Relaxed structures: Fm-3m Pt(111) on Pm-3m MgAg(110)

12 cells of Pt(111) on 5 of MgAg(110), with [01-1] along [1-1-2]; the film is strained by −1.6% and −3.6% in the plane and +3.6% along its normal. The learned potential PET-MAD placed the film on the substrate, for up to three pairs of terminations. DFT then relaxed up to 6 Å on each side of the interface, with the rest of the substrate held and the rest of the film rigid, and the same atoms of each slab alone.

The interface (Ag25Mg25Pt72), relaxed in r2SCAN+rVV10:
122
Lattice="-6.5716 4.6468 0 -3.2858 -9.2937 0 0 0 38.4" pbc="T T F"
Mg -3.285 -9.292 7.47
Mg -6.571 -4.646 7.47
Mg -3.285 -4.645 7.47
Mg -6.571 0.001 7.47
Mg -3.285 0.001 7.47
Ag -4.927 -6.969 7.686
Ag -8.213 -2.322 7.686
Ag -4.927 -2.322 7.686
Ag -1.642 -2.322 7.686
Ag -4.927 2.325 7.686
Ag -8.215 -4.649 9.827
Ag -4.929 -4.649 9.827
Ag -1.643 -4.649 9.827
Ag -4.929 -0.002 9.827
Ag -1.643 -0.002 9.827
Mg -3.285 -6.972 9.902
Mg -6.571 -2.326 9.902
Mg -3.285 -2.326 9.902
Mg -6.571 2.321 9.902
Mg -3.285 2.321 9.902
Ag -4.929 -6.97 12.166
Mg -6.572 -4.647 12.166
Mg -3.286 -4.647 12.166
Ag -8.214 -2.323 12.166
Ag -4.929 -2.323 12.166
Ag -1.643 -2.323 12.166
Mg -6.572 0 12.166
Mg -3.286 0 12.166
Mg 0 0 12.166
Ag -4.929 2.323 12.166
Mg -3.302 -6.969 14.424
Mg -6.553 -2.316 14.417
Mg -6.538 -6.967 14.479
Mg -3.33 -2.32 14.475
Mg -6.574 2.326 14.454
Ag -8.225 -4.657 14.557
Ag -4.933 -4.645 14.621
Ag -1.637 -4.629 14.562
Ag -4.912 0.026 14.586
Ag -1.661 -0.017 14.572
Ag -8.2 -2.312 16.569
Ag -1.681 -2.371 16.669
Ag -4.922 2.361 16.688
Ag -4.788 -6.889 16.757
Ag -5.08 -2.397 16.763
Mg -6.667 -4.753 16.959
Mg -3.223 -4.554 16.969
Mg -6.514 0.038 16.97
Mg -3.259 0.031 16.956
Mg -0.069 -0.03 16.953
Pt -6.383 -6.649 19.049
Pt -8.51 -5.075 19.084
Pt -3.587 -2.731 19.081
Pt -1.131 -1.551 19.149
Pt -8.031 0.346 19.073
Pt -5.553 1.475 19.145
Pt -4.179 -8.17 19.179
Pt -3.928 -5.499 19.219
Pt -6.053 -3.876 19.237
Pt -8.275 -2.367 19.222
Pt -5.809 -1.21 19.192
Pt -3.354 -0.05 19.441
Pt -6.981 -5.176 21.549
Pt -2.057 -2.849 21.532
Pt -6.44 0.25 21.545
Pt -6.16 2.957 21.529
Pt -4.805 -6.725 21.599
Pt -2.324 -5.553 21.565
Pt -4.506 -4.013 21.58
Pt -9.17 -3.636 21.558
Pt -6.716 -2.465 21.613
Pt -1.757 -0.14 21.642
Pt -3.979 1.434 21.623
Pt -4.259 -1.324 21.653
Pt -3.167 -6.732 23.918
Pt -5.363 -5.184 23.932
Pt -2.893 -4.021 23.917
Pt -7.558 -3.641 23.935
Pt -5.093 -2.483 23.946
Pt -2.621 -1.32 23.95
Pt -7.28 -0.921 23.919
Pt -0.153 -0.154 23.924
Pt -4.822 0.238 23.949
Pt -7.005 1.787 23.901
Pt -4.544 2.953 23.911
Pt -2.35 1.403 23.952
Pt -3.986 -7.867 26.27
Pt -6.177 -6.318 26.27
Pt -3.713 -5.156 26.27
Pt -8.368 -4.769 26.27
Pt -5.903 -3.607 26.27
Pt -3.439 -2.446 26.27
Pt -8.094 -2.059 26.27
Pt -0.975 -1.284 26.27
Pt -5.629 -0.897 26.27
Pt -3.165 0.265 26.27
Pt -7.82 0.652 26.27
Pt -5.356 1.814 26.27
Pt -4.629 -6.455 28.608
Pt -2.165 -5.294 28.608
Pt -6.82 -4.906 28.608
Pt -4.355 -3.745 28.608
Pt -9.01 -3.357 28.608
Pt -1.891 -2.583 28.608
Pt -6.546 -2.196 28.608
Pt -4.082 -1.034 28.608
Pt -1.617 0.128 28.608
Pt -6.272 0.515 28.608
Pt -3.808 1.677 28.608
Pt -5.998 3.226 28.608
Pt -3.085 -6.589 30.989
Pt -5.275 -5.04 30.989
Pt -2.811 -3.878 30.989
Pt -7.466 -3.491 30.989
Pt -5.002 -2.329 30.989
Pt -2.537 -1.168 30.989
Pt -7.192 -0.78 30.989
Pt -0.073 -0.006 30.989
Pt -4.728 0.382 30.989
Pt -2.263 1.543 30.989
Pt -6.918 1.93 30.989
Pt -4.454 3.092 30.989

The strained slab of Fm-3m Pt(111) alone (Pt72), relaxed in r2SCAN+rVV10:
72
Lattice="-6.5716 4.6468 0 -3.2858 -9.2937 0 0 0 25.6" pbc="T T F"
Pt -3.162 -6.767 6.866
Pt -5.352 -5.216 6.866
Pt -2.891 -4.054 6.864
Pt -7.542 -3.668 6.865
Pt -5.08 -2.505 6.865
Pt -2.615 -1.344 6.865
Pt -7.271 -0.956 6.865
Pt -0.152 -0.183 6.867
Pt -4.806 0.205 6.865
Pt -2.342 1.367 6.863
Pt -6.997 1.754 6.866
Pt -4.532 2.916 6.868
Pt -4.328 -8.406 9.277
Pt -6.519 -6.857 9.277
Pt -4.055 -5.696 9.278
Pt -8.71 -5.31 9.279
Pt -6.245 -4.147 9.279
Pt -3.781 -2.985 9.278
Pt -8.435 -2.6 9.277
Pt -1.317 -1.823 9.277
Pt -5.971 -1.437 9.276
Pt -3.508 -0.274 9.278
Pt -8.163 0.111 9.276
Pt -5.699 1.274 9.277
Pt -5.345 -7.515 11.643
Pt -2.88 -6.353 11.643
Pt -7.535 -5.967 11.644
Pt -5.071 -4.804 11.645
Pt -9.726 -4.417 11.644
Pt -2.606 -3.643 11.643
Pt -7.261 -3.256 11.644
Pt -4.797 -2.094 11.643
Pt -2.333 -0.932 11.643
Pt -6.987 -0.545 11.642
Pt -4.524 0.617 11.643
Pt -6.714 2.166 11.643
Pt -4.131 -8.124 14.018
Pt -6.322 -6.575 14.018
Pt -3.857 -5.413 14.018
Pt -8.512 -5.026 14.018
Pt -6.048 -3.864 14.018
Pt -3.583 -2.703 14.018
Pt -8.238 -2.315 14.018
Pt -1.119 -1.541 14.018
Pt -5.774 -1.154 14.018
Pt -3.31 0.008 14.018
Pt -7.965 0.395 14.018
Pt -5.5 1.557 14.018
Pt -4.774 -6.712 16.355
Pt -2.309 -5.551 16.355
Pt -6.964 -5.163 16.355
Pt -4.5 -4.002 16.355
Pt -9.155 -3.614 16.355
Pt -2.035 -2.84 16.355
Pt -6.69 -2.453 16.355
Pt -4.226 -1.291 16.355
Pt -1.762 -0.129 16.355
Pt -6.417 0.258 16.355
Pt -3.952 1.42 16.355
Pt -6.143 2.969 16.355
Pt -3.229 -6.846 18.737
Pt -5.42 -5.297 18.737
Pt -2.955 -4.135 18.737
Pt -7.61 -3.748 18.737
Pt -5.146 -2.586 18.737
Pt -2.682 -1.424 18.737
Pt -7.337 -1.037 18.737
Pt -0.217 -0.263 18.737
Pt -4.872 0.125 18.737
Pt -2.408 1.286 18.737
Pt -7.063 1.674 18.737
Pt -4.598 2.835 18.737
